Relaxed structures from a DFT study of interstitial O near the interface of amorphous HfO2 on amorphous InGaZnO4

They can include metastable forms and reference structures, such as a clean host or a free molecule. Learned potentials proposed many of the starting structures, and made any amorphous part.

A periodic cell (Ga40Hf80In40O321Zn40, charge +2), relaxed in HSE06:
521
Lattice="11 11 0 -11 11 0 0 0 26.3517" pbc="T T T"
O 7.943 12.052 0.037
O -4.917 8.397 0.113
O 6.087 8.403 0.077
O -3.058 12.07 0.057
In -9.261 9.313 0.267
In 1.724 9.299 0.289
O 4.382 5.737 0.428
O -5.78 11.083 0.487
O 5.189 11.102 0.497
O 4.379 16.732 0.453
Ga 0.843 4.325 0.73
O -7.544 8.283 0.681
O 3.456 8.28 0.674
Ga 0.841 15.32 0.742
In -1.401 2.1 0.934
O -0.638 5.58 0.88
O -0.633 16.587 0.857
Zn -5.76 13.027 1.041
Zn 5.227 13.036 1.046
In -1.394 13.09 0.962
O 0.192 7.953 1.147
O 0.208 18.958 1.124
O -3.335 9.793 1.52
O 7.674 9.778 1.488
Zn -4.03 7.454 1.6
Zn 6.981 7.477 1.58
O -3.813 5.394 1.693
O -3.808 16.406 1.666
In -6.139 9.566 1.835
In 4.852 9.569 1.823
In -1.301 9.527 1.895
O -10.244 10.286 1.858
O 0.742 10.284 1.877
In -9.108 12.03 1.936
In 1.889 12.025 1.948
In -1.288 20.542 1.875
O 0.748 2.823 1.989
O 1.84 5.368 1.97
Zn 7.282 11.592 2.033
O 0.742 13.818 2.004
O 1.832 16.361 1.988
Zn -3.719 11.598 2.073
Ga -2.003 5.489 2.24
In 3.641 6.604 2.212
O -7.353 13.14 2.22
O 3.641 13.147 2.233
Ga -2 16.499 2.217
In 3.635 17.603 2.226
O -2.223 7.436 2.311
O -2.209 18.443 2.287
O -4.373 13.41 2.395
O 6.632 13.408 2.385
Ga 0.656 6.758 2.49
Ga 0.656 17.77 2.476
O 9.279 11.822 2.645
O -1.761 14.658 2.649
O -1.762 3.643 2.654
O -1.732 11.843 2.683
O -5.64 7.744 2.783
O 5.367 7.749 2.762
O -7.786 10.431 2.829
O 3.209 10.43 2.835
Zn 2.953 3.776 2.895
Zn 2.951 14.777 2.926
Zn -4.788 15.215 2.929
Zn 6.199 15.203 2.953
O 1.991 7.826 3.114
O 1.993 18.823 3.12
O 4.503 4.894 3.445
O -5.14 10.84 3.406
O 5.863 10.842 3.371
O 4.496 15.899 3.473
O -0.542 5.915 3.636
Ga -9.362 9.612 3.582
Ga 1.632 9.611 3.588
O -0.54 16.924 3.623
Zn -6.762 11.916 3.726
Zn 4.241 11.91 3.73
In 0.105 3.838 3.802
In 0.102 14.851 3.808
O -0.701 9.28 3.942
Zn 8.144 13.442 3.865
Zn -2.845 13.452 3.874
O -0.682 20.28 3.924
O -9.772 11.604 4.097
O 1.221 11.6 4.11
O -3.347 5.997 4.543
In -1.895 7.597 4.526
O -3.342 17.001 4.513
In -1.883 18.597 4.508
O 1.995 4.026 4.572
In -0.808 11.363 4.61
In 10.199 11.364 4.591
O 1.988 15.03 4.601
In 5.795 7.214 4.738
In -5.209 7.201 4.754
Ga 6.856 10.391 4.82
O 3.686 6.854 4.923
Ga -4.159 10.387 4.865
O -3.718 8.656 4.991
O 7.299 8.662 4.958
O -4.235 14.301 5.027
O 6.75 14.303 5.017
O 3.685 17.859 4.957
O -0.787 2.624 5.194
O -2.829 11.686 5.241
O 8.178 11.692 5.213
O -0.792 13.639 5.201
O -8.939 9.438 5.436
O 2.058 9.431 5.436
O -7.263 12.697 5.401
O 3.73 12.688 5.407
In 3.639 4.859 5.523
In 3.624 15.864 5.56
Ga -3.759 4.826 5.903
Ga -3.745 15.839 5.882
Ga -7.996 8.037 6.144
Ga 3.01 8.023 6.123
In -8.985 11.625 6.095
In 2.015 11.612 6.105
Zn -5.58 13.179 6.064
Zn 5.416 13.175 6.065
O -5.377 5.632 6.314
O 5.637 5.643 6.288
O -5.025 11.101 6.34
O 5.972 11.109 6.277
O -1.077 18.499 6.449
O -1.083 7.499 6.461
O -0.04 10.733 6.495
O -0.038 21.741 6.481
O -6.257 8.507 6.732
O 4.76 8.497 6.68
Zn 0.396 8.783 6.764
Zn 0.386 19.792 6.751
Ga -0.377 3.038 6.944
Ga -0.369 14.05 6.95
Ga -3.278 12 7.094
Ga 7.711 11.973 7.078
O 0.052 4.756 7.408
O -2.695 4.898 7.406
O 1.826 7.419 7.37
Ga 4.879 10.171 7.429
O 0.066 15.763 7.438
O -2.678 15.919 7.385
O 1.817 18.424 7.383
O 3.288 4.492 7.527
Ga -6.134 10.176 7.487
O 0.988 1.917 7.607
Ga -1.255 6.082 7.569
O 0.994 12.919 7.605
O 3.289 15.495 7.576
Ga -1.235 17.098 7.578
Zn -5.47 6.989 7.724
Zn 5.559 6.994 7.706
O -7.875 10.736 7.714
O 3.133 10.697 7.715
O -4.545 13.276 7.695
O 6.461 13.254 7.688
O -1.825 2.17 7.763
O -1.821 13.185 7.766
Zn 1.733 5.59 8.04
O 8.446 10.583 8.033
O -2.564 10.608 8.064
Zn 1.741 16.608 8.09
In -0.614 11.376 8.412
In 10.373 11.374 8.404
O -3.848 7.325 8.69
O 7.161 7.314 8.701
O 0.616 9.54 8.835
O 0.595 20.546 8.824
In -3.235 3.443 8.911
In -3.224 14.497 8.901
O 5.76 10.442 8.971
O -5.274 10.455 9.062
Zn 2.01 2.278 9.172
Ga 4.184 4.57 9.216
O 4.439 6.482 9.181
Zn 2.017 13.284 9.169
O -0.802 6.659 9.312
In -3.471 9.23 9.265
In 7.508 9.234 9.262
Ga -8.639 10.029 9.268
Ga 2.396 10.027 9.297
Ga 4.199 15.539 9.259
O 4.477 17.456 9.251
O -0.776 17.68 9.325
Zn 5.446 12.323 9.514
Zn -5.545 12.439 9.466
O -7.098 13.734 9.58
O 3.928 13.688 9.601
Ga -0.134 8.322 10.016
O -7.381 8.937 10.028
O -4.93 15.543 9.97
O 6.082 15.514 9.992
Ga -0.116 19.339 10.038
O 2.353 5.394 10.058
O 2.389 16.41 10.111
O 3.593 8.958 10.187
O -8.858 11.499 10.296
O 2.125 11.511 10.282
O -3.862 13.017 10.263
O 7.112 12.965 10.292
O -0.928 11.915 10.352
O 10.071 11.909 10.354
In -4.717 6.638 10.525
In 6.264 6.656 10.54
Ga 3.102 7.136 10.479
Ga 3.137 18.159 10.53
O -2.078 3.975 10.641
O -1.743 9.022 10.569
O -2.046 15.003 10.611
O -1.738 20.04 10.566
Ga -1.444 5.702 10.765
Ga -1.424 16.724 10.78
O 1.306 2.788 10.945
O 1.323 13.788 10.947
O 1.329 7.869 11.037
O 1.375 18.916 11.048
O -4.547 8.799 11.089
O 6.463 8.779 11.087
Ga -6.106 9.891 11.111
O -6.011 11.721 11.317
In 8.331 11.713 11.345
In -2.684 11.757 11.331
Ga 4.886 9.742 11.373
O 4.939 11.582 11.365
Zn 0.617 0.641 11.531
Zn 0.608 11.634 11.521
Ga 1.651 4.453 11.59
O -2.882 6.462 11.6
In -7.66 12.902 11.616
In 3.345 12.864 11.605
Ga 1.672 15.441 11.616
O -2.87 17.472 11.618
Zn -4.215 14.44 11.659
Zn 6.812 14.43 11.654
O 4.46 6.747 11.763
O -0.057 5.252 11.89
O -6.475 6.759 11.869
O -0.034 16.244 11.896
O 3.391 3.974 12.218
O 3.426 14.941 12.211
In -1.129 3.296 12.5
In -2.48 8.484 12.49
In -1.148 14.297 12.467
In -2.402 19.477 12.487
O 0.265 20.963 12.546
O 0.306 9.979 12.565
Ga 4.415 5.315 12.838
O -6.767 9.492 12.813
Ga 1.004 8.336 12.905
O -2.997 10.541 12.92
O 7.871 10.513 12.917
O -3.08 13.239 12.86
O 7.941 13.216 12.871
Ga 4.426 16.26 12.89
Ga 1.067 19.358 12.931
O -0.281 1.549 13.115
O -0.294 12.552 13.106
O -4.842 15.611 13.117
O 4.432 9.386 13.152
O 6.163 15.533 13.16
O -0.667 7.539 13.349
O -0.596 18.522 13.337
O 1.956 6.757 13.433
O -8.442 12.117 13.367
O 2.561 12.078 13.359
O 2.025 17.743 13.426
Zn -5.474 8.343 13.509
O 1.004 3.952 13.619
O 1.05 14.933 13.617
Zn -3.314 5.849 13.666
Zn -3.295 16.876 13.682
O -3.786 7.67 13.844
O 7.382 7.723 13.934
Zn -0.784 10.722 13.909
O -1.746 4.695 13.979
Zn 10.323 10.736 13.966
O -1.699 15.685 13.966
Hf 0.166 5.794 14.115
Zn 6.02 8.959 14.092
Hf 0.229 16.794 14.112
Zn -7.723 10.444 14.158
Zn 3.207 10.432 14.184
Hf 1.284 2.158 14.516
Hf -3.698 11.978 14.522
Hf 7.327 12.009 14.488
Hf 1.261 13.121 14.481
O 4.243 5.583 14.665
O 4.282 16.527 14.73
O 1.885 19.919 14.73
O 1.886 8.912 14.762
O -5.48 13.212 14.793
O 5.515 13.119 14.891
Hf 2.958 7.183 15.237
Hf 3.034 18.212 15.24
O -6.247 8.285 15.35
O -2.156 10.84 15.291
O 8.883 10.913 15.257
Hf 5.637 15.135 15.314
Hf -5.396 15.174 15.266
O 6.159 10.547 15.48
O 0.561 11.316 15.514
O -10.433 11.363 15.542
O -0.352 2.766 15.687
O -4.976 10.894 15.738
O -2.832 13.315 15.743
O -0.318 13.707 15.693
O 1.638 5.808 15.767
O 4.899 8.091 15.789
O 8.125 13.355 15.769
O -3.757 16.144 15.836
O 1.686 16.766 15.774
O -3.828 5.211 15.911
O -0.811 5.985 15.929
O 2.603 13.596 15.948
O -0.779 16.977 15.912
O 2.586 2.64 15.972
Hf -1.819 4.221 16.126
O 3.323 10.834 16.108
O -7.725 10.878 16.081
Hf -1.752 15.163 16.053
Hf -1.194 12.078 16.522
Hf 9.805 12.146 16.525
Hf -6.427 12.391 16.515
Hf 4.391 12.45 16.541
O 4.999 6.972 16.682
Hf -9.585 9.822 16.694
Hf 1.323 9.786 16.73
Hf -5.098 9.078 16.805
O -3.383 8.122 16.901
O 7.612 8.059 16.944
O -6.077 14.578 16.978
O 4.909 14.613 17.045
O -0.149 8.258 17.132
O 2.492 18.895 17.136
O -0.098 19.261 17.095
O 2.444 7.912 17.172
Hf 6.25 9.501 17.207
Hf 0.611 6.392 17.437
Hf 0.672 17.399 17.406
O 0.111 15.26 17.522
O 0.071 4.249 17.572
Hf 1.952 3.362 17.738
Hf 1.966 14.427 17.693
O -0.494 10.618 17.799
O 10.419 10.622 17.78
O -2.461 4.651 17.941
O -5.773 7.402 17.875
O 5.187 7.576 17.932
O -2.374 15.632 17.888
Hf -3.759 17.078 17.859
Hf -4.006 6.173 17.961
O 5.785 12.186 17.981
Hf -1.878 8.81 18.139
O -5.117 12.38 18.061
Hf -1.786 19.773 18.109
O -1.674 1.954 18.314
O 7.756 10.269 18.338
O -1.624 12.975 18.28
O -8.75 10.259 18.407
O 2.233 10.31 18.409
O -7.523 13.133 18.402
O 3.439 13.128 18.391
O -2.998 10.45 18.53
O 2.193 5.259 18.596
O -5.861 9.867 18.578
O 2.248 16.242 18.601
O 1.01 2.021 18.838
O 5.109 9.829 18.864
O 1.022 13.188 18.908
O -4.98 16.059 18.92
Hf -7.379 8.435 19.012
O -4.972 4.973 19.134
Hf 3.417 8.575 19.095
Hf 5.272 14.124 19.129
Hf -5.682 14.164 19.084
O -2.765 7.204 19.178
Hf -0.94 14.711 19.243
O -2.641 18.177 19.156
Hf -1.031 3.731 19.252
O -0.373 6.084 19.302
O -0.307 17.057 19.283
Hf -1.299 11.426 19.66
Hf 9.872 11.433 19.673
O 1.693 18.796 19.704
O 1.588 7.845 19.75
Hf -4.652 11.229 19.777
Hf -8.371 11.783 19.773
Hf 2.529 11.842 19.804
Hf 6.306 11.247 19.908
O -0.927 20.167 19.91
O -1.003 9.108 19.975
O 6.874 13.39 20.17
O -4.101 13.471 20.18
Hf 1.399 5.844 20.405
O -2.284 15.68 20.414
Hf 1.446 16.827 20.404
O -2.295 4.679 20.496
O -6.365 12.239 20.458
O 4.577 12.265 20.468
O -6.744 7.407 20.613
O 4.188 7.493 20.633
O -7.904 9.865 20.64
O 0.497 4.075 20.733
O 2.976 9.931 20.695
O -10.342 11.188 20.696
O 0.55 11.21 20.67
O -1.244 13.207 20.744
O -1.189 2.178 20.767
O 8.208 11.049 20.793
O -6.622 14.915 20.76
O 4.327 14.872 20.794
O 0.469 15.104 20.813
Hf -1.736 6.577 20.912
O -2.859 11.15 20.94
Hf -1.686 17.533 20.905
Hf 0.735 9.168 21.14
Hf 0.856 20.121 21.063
O -8.621 13.069 21.413
O -4.968 9.861 21.47
O 2.304 13.052 21.474
O 6.044 9.933 21.555
Hf -3.455 3.544 21.715
Hf -3.377 14.554 21.71
O 0.167 18.05 21.727
Hf 4.57 5.737 21.769
O 0.121 7.025 21.764
Hf 4.581 16.719 21.778
O -2.966 18.774 21.833
Hf 0.48 2.284 21.884
O -3.016 7.788 21.867
Hf 0.392 13.275 21.922
O -4.486 5.249 22.15
O 2.479 5.893 22.077
O -4.479 16.274 22.083
O 2.502 16.898 22.091
Hf -6.778 9.256 22.309
Hf 4.179 9.252 22.327
Hf -6.782 13.342 22.326
Hf -3.054 9.734 22.389
Hf 8.008 9.722 22.366
Hf 4.153 13.336 22.372
O 2.088 8.673 22.649
O -0.869 9.535 22.604
O 2.123 19.681 22.624
O -0.842 20.548 22.563
O -2.085 5.556 22.839
O -2.086 16.487 22.795
O -6.915 11.234 22.872
O 4.049 11.23 22.887
O 6.186 13.444 22.894
O -4.759 13.487 22.906
O -5.923 7.385 23.114
O 5.087 7.397 23.103
O -2.266 2.864 23.21
O 4.153 4.287 23.239
O -2.172 13.821 23.208
O 4.135 15.274 23.272
O 0.651 0.83 23.46
O 0.429 3.401 23.548
Hf 1.498 6.97 23.515
O 0.612 11.819 23.483
Hf -3.738 17.699 23.521
Hf 1.524 17.986 23.515
Hf -3.745 6.71 23.557
O 0.458 14.4 23.583
O -2.457 11.085 24.014
O 8.551 11.092 23.975
O -3.737 8.749 24.101
O 7.311 8.733 24.066
Hf -1.311 4.39 24.34
O -7.7 13.124 24.315
Hf -1.296 15.391 24.35
Hf -0.576 10.406 24.422
O 3.284 13.104 24.354
Hf -0.555 21.419 24.374
O -6.993 9.284 24.528
O 3.996 9.27 24.517
Hf -3.58 12.95 24.535
O 0.064 6.01 24.614
O -4.846 11.329 24.592
O 6.147 11.308 24.601
Hf 7.367 12.964 24.556
O 0.075 17.023 24.579
O 2.95 6.356 24.714
O 2.95 17.365 24.739
O -5.099 16.835 24.849
O -5.113 5.834 24.875
O 0.621 8.61 24.932
Hf 4.147 11.242 24.93
Hf -6.842 11.261 24.911
O 0.644 19.621 24.907
Hf 1.226 2.051 25.02
Hf 1.219 13.044 25.035
Hf 3.978 4.343 25.221
O -2.515 6.357 25.23
O -2.484 17.357 25.174
Hf -6.404 7.429 25.35
Hf 4.597 7.414 25.337
Hf 3.982 15.353 25.25
O -2.8 3.616 25.53
O -2.82 14.634 25.487
Hf -3.709 10.019 25.796
Hf 7.317 10 25.76
O -5.487 14.113 25.817
O 5.534 14.098 25.798
O -0.164 0.774 25.921
O -0.284 3.304 25.938
Hf -0.866 7.258 25.892
O -1.694 9.235 25.901
Hf -0.851 18.269 25.865
O -1.669 20.242 25.868
O 2.235 3.692 26.022
O -0.17 11.765 25.953
O -0.295 14.296 25.956
O 2.235 14.688 26.041
O -8.594 11.378 26.134
O 2.394 11.353 26.149
Zn -4.177 4.787 26.25
Zn -4.205 15.771 26.239
